Relaxed structures: GaSb/In0.1875Ga0.8125As0.4375Sb0.5625 on GaSb(001)

Each layer is strained to the substrate's lattice, and an alloy is one quasirandom cell.

A superlattice of the two layers (As11Ga44In4Sb37), relaxed in r2SCAN:
96
Lattice="8.6394 0 0 0 8.6394 0 0 0 35.9373" pbc="T T T"
Ga 0.004 0.017 0.705
Ga 4.283 4.226 0.736
Ga 0.028 4.308 0.692
Ga 4.309 0.099 0.806
Sb 6.485 4.304 2.218
Sb 2.134 0.023 2.286
Sb 6.499 0.023 2.269
Sb 2.145 4.298 2.28
Ga 2.133 2.16 3.827
Ga 6.504 2.175 3.798
Ga 2.156 6.481 3.782
Ga 6.478 6.472 3.759
Sb 4.325 2.163 5.315
Sb 4.322 6.478 5.308
Sb 8.632 6.476 5.31
Sb 8.631 2.166 5.359
Ga 4.322 -0.001 6.847
Ga 4.32 4.321 6.848
Ga 8.637 4.332 6.861
Ga 8.635 8.63 6.859
Sb 2.159 4.323 8.382
Sb 6.479 4.323 8.384
Sb 2.161 8.636 8.389
Sb 6.477 8.636 8.389
Ga 2.157 2.166 9.919
Ga 6.484 2.163 9.913
Ga 2.158 6.473 9.922
Ga 6.483 6.475 9.917
Sb 4.325 2.173 11.442
Sb 4.326 6.463 11.438
Sb 8.636 2.162 11.459
Sb 8.636 6.477 11.46
Ga 4.323 8.633 12.934
Ga 0 -0.001 12.994
Ga 4.334 4.323 12.997
Ga 8.629 4.32 13.002
Sb 2.165 4.325 14.509
Sb 2.194 8.633 14.482
Sb 6.45 8.633 14.493
Sb 6.478 4.323 14.568
Ga 2.201 2.15 16.006
Ga 2.182 6.488 16.032
Ga 6.449 2.121 16.061
Ga 6.461 6.516 16.082
Sb 0.033 2.054 17.485
Sb 0.027 6.579 17.549
Sb 4.296 2.16 17.623
Sb 4.296 6.479 17.63
In 0.011 4.286 19.11
Ga 0.116 0.032 19.163
Ga 4.208 0.002 19.167
Ga 4.315 4.317 19.173
As 2.166 0.017 20.622
Sb 6.479 0.024 20.567
Sb 2.224 4.305 20.772
Sb 6.424 4.291 20.757
Ga 2.115 6.63 22.095
Ga 6.558 6.552 22.116
Ga 2.185 2.013 22.161
Ga 6.457 2.077 22.223
As 0.006 6.628 23.45
As 0.011 2.012 23.481
As 4.314 2.077 23.581
Sb 4.347 6.523 23.578
In 8.629 4.33 24.796
Ga 4.333 4.197 24.917
Ga 8.629 8.633 24.959
Ga 4.343 0.078 25.069
As 2.15 8.591 26.303
As 6.498 0.033 26.396
Sb 2.218 4.379 26.429
Sb 6.429 4.281 26.519
Ga 2.191 6.632 27.8
Ga 6.45 6.638 27.841
In 2.091 2.025 27.921
Ga 6.547 1.992 27.949
Sb 0.018 6.614 29.3
As 8.558 1.987 29.384
Sb 4.299 6.574 29.419
Sb 4.391 2.1 29.516
In 8.614 4.217 30.76
Ga 0.057 0.072 30.936
Ga 4.33 4.358 30.906
Ga 4.217 8.634 31.091
As 2.096 0.037 32.429
Sb 2.192 4.304 32.435
Sb 6.506 0.007 32.461
Sb 6.434 4.316 32.484
Ga 2.048 6.586 33.822
Ga 2.152 2.076 33.913
Ga 6.461 2.146 34.003
Ga 6.6 6.493 33.951
As 4.289 2.127 35.307
As 0.009 2.154 35.287
As 0.034 6.494 35.31
Sb 4.294 6.516 35.287
